Relaxed surfaces of Ni5Ga2Sb (I4/mmm)

Miller indices refer to the conventional cell with roughly a = 3.8 Å, c = 13.7 Å. A slab's termination, or an adsorbate's site, needn't be the most stable one. Unless it was free, the lattice is the bulk crystal's, which may come from another functional.

A (114) slab (8 Ga, 20 Ni and 4 Sb atoms), relaxed in RPBE:
32
Lattice="5.4166 0 0 2.7083 8.9711 0 0 0 20.8729" pbc="T T F"
Ga 2.708 8.605 6.885
Ga 5.417 8.624 7.043
Sb 2.708 4.106 7.099
Ni 1.35 1.727 7.246
Ni 4.066 1.727 7.246
Ni 4.06 6.469 7.319
Ni 6.773 6.469 7.319
Ni 5.417 4.149 7.374
Sb 5.417 2.406 9.344
Ni 2.708 2.478 9.335
Ga 5.417 6.897 9.308
Ga 2.708 7.035 9.339
Ni 1.397 0.123 9.354
Ni 4.019 0.123 9.354
Ni 4.031 4.792 9.447
Ni 6.802 4.792 9.447
Ni 4.031 7.404 11.426
Ni 6.802 7.404 11.426
Ni 5.417 0.747 11.537
Sb 2.708 0.819 11.529
Ni 1.311 3.103 11.518
Ni 4.105 3.103 11.518
Ga 2.708 5.161 11.534
Ga 5.417 5.299 11.565
Ni 5.417 8.047 13.499
Ni 1.358 1.498 13.627
Ni 4.059 1.498 13.627
Ni 4.06 5.727 13.554
Ni 6.773 5.727 13.554
Ga 5.417 3.572 13.83
Sb 2.708 8.091 13.773
Ga 2.708 3.592 13.988

A (114) slab with H added as an adsorbate (16 Ga, 1 H, 40 Ni and 8 Sb atoms), relaxed in RPBE with the first 32 atoms held:
65
Lattice="2.7083 8.9711 0 -10.8332 0 0 0 0 20.8729" pbc="T T F"
Ga -8.125 8.605 5.635
Ga -2.708 8.605 5.635
Sb -8.125 4.106 5.849
Sb -2.708 4.106 5.849
Ga -5.417 8.624 5.793
Ga 0 8.624 5.793
Ni -9.483 1.727 5.996
Ni -6.767 1.727 5.996
Ni -4.066 1.727 5.996
Ni -1.35 1.727 5.996
Ni -5.417 4.149 6.124
Ni 0 4.149 6.124
Ni -6.773 6.469 6.069
Ni -4.06 6.469 6.069
Ni -1.357 6.469 6.069
Ni 1.357 6.469 6.069
Ni -9.436 0.123 8.104
Ni -6.814 0.123 8.104
Ni -4.019 0.123 8.104
Ni -1.397 0.123 8.104
Sb -5.417 2.406 8.094
Sb 0 2.406 8.094
Ni -8.125 2.478 8.085
Ni -2.708 2.478 8.085
Ga -5.417 6.897 8.058
Ga 0 6.897 8.058
Ga -8.125 7.035 8.089
Ga -2.708 7.035 8.089
Ni -6.802 4.792 8.197
Ni -4.031 4.792 8.197
Ni -1.386 4.792 8.197
Ni 1.386 4.792 8.197
Sb -8.122 0.815 10.249
Ni -6.789 7.419 10.191
Ni -4.041 7.413 10.191
Ni -1.387 7.398 10.166
Ni 1.385 7.403 10.166
Ni -5.431 0.749 10.306
Ni 0.015 0.75 10.304
Sb -2.709 0.822 10.277
Ni -9.509 3.094 10.287
Ni -6.738 3.099 10.287
Ni -4.111 3.1 10.269
Ni -1.309 3.098 10.272
Ga -8.124 5.176 10.274
Ga -2.71 5.16 10.283
Ga -5.416 5.297 10.311
Ga -0.001 5.291 10.308
Ni -0.004 8.046 12.24
Ni -4.069 5.731 12.303
Ni -1.35 5.703 12.299
Ni 1.34 5.731 12.296
Ni -6.761 5.761 12.299
Ni -5.41 8.127 12.327
Ni -9.434 1.483 12.427
Ni -6.812 1.488 12.425
Ni -4.065 1.49 12.382
Ni -1.359 1.486 12.384
Sb -8.151 8.071 12.514
Sb -2.682 8.054 12.512
Ga -5.421 3.567 12.582
Ga 0.004 3.552 12.58
Ga -8.12 3.643 12.673
Ga -2.713 3.585 12.722
H -8.122 0.662 13.21

A (114) slab with H added as an adsorbate (16 Ga, 1 H, 40 Ni and 8 Sb atoms), relaxed in RPBE with the first 32 atoms held:
65
Lattice="2.7083 8.9711 0 -10.8332 0 0 0 0 20.8729" pbc="T T F"
Ga -8.125 8.605 5.635
Ga -2.708 8.605 5.635
Sb -8.125 4.106 5.849
Sb -2.708 4.106 5.849
Ga -5.417 8.624 5.793
Ga 0 8.624 5.793
Ni -9.483 1.727 5.996
Ni -6.767 1.727 5.996
Ni -4.066 1.727 5.996
Ni -1.35 1.727 5.996
Ni -5.417 4.149 6.124
Ni 0 4.149 6.124
Ni -6.773 6.469 6.069
Ni -4.06 6.469 6.069
Ni -1.357 6.469 6.069
Ni 1.357 6.469 6.069
Ni -9.436 0.123 8.104
Ni -6.814 0.123 8.104
Ni -4.019 0.123 8.104
Ni -1.397 0.123 8.104
Sb -5.417 2.406 8.094
Sb 0 2.406 8.094
Ni -8.125 2.478 8.085
Ni -2.708 2.478 8.085
Ga -5.417 6.897 8.058
Ga 0 6.897 8.058
Ga -8.125 7.035 8.089
Ga -2.708 7.035 8.089
Ni -6.802 4.792 8.197
Ni -4.031 4.792 8.197
Ni -1.386 4.792 8.197
Ni 1.386 4.792 8.197
Ni -6.801 7.397 10.172
Ni -4.031 7.393 10.17
Ni -1.387 7.397 10.175
Ni 1.387 7.398 10.176
Ni -5.423 0.738 10.282
Ni 0.006 0.739 10.283
Sb -8.122 0.814 10.272
Sb -2.71 0.79 10.29
Ni -9.523 3.101 10.267
Ni -6.73 3.101 10.266
Ni -4.099 3.09 10.266
Ni -1.316 3.091 10.268
Ga -8.131 5.16 10.295
Ga -2.703 5.154 10.294
Ga -5.416 5.291 10.319
Ga -0.003 5.293 10.31
Ni -5.413 8.039 12.244
Ni -6.79 5.721 12.305
Ni -4.046 5.717 12.305
Ni -0.003 8.032 12.339
Ni -9.454 1.473 12.38
Ni -6.78 1.497 12.377
Ni -4.064 1.479 12.376
Ni -1.373 1.457 12.38
Ni -1.342 5.707 12.362
Ni 1.335 5.706 12.362
Ga -0.005 3.502 12.542
Sb -8.104 8.093 12.526
Sb -2.73 8.098 12.521
Ga -5.416 3.563 12.571
Ga -2.712 3.568 12.745
Ga -8.125 3.581 12.755
H -0.004 6.483 13.083
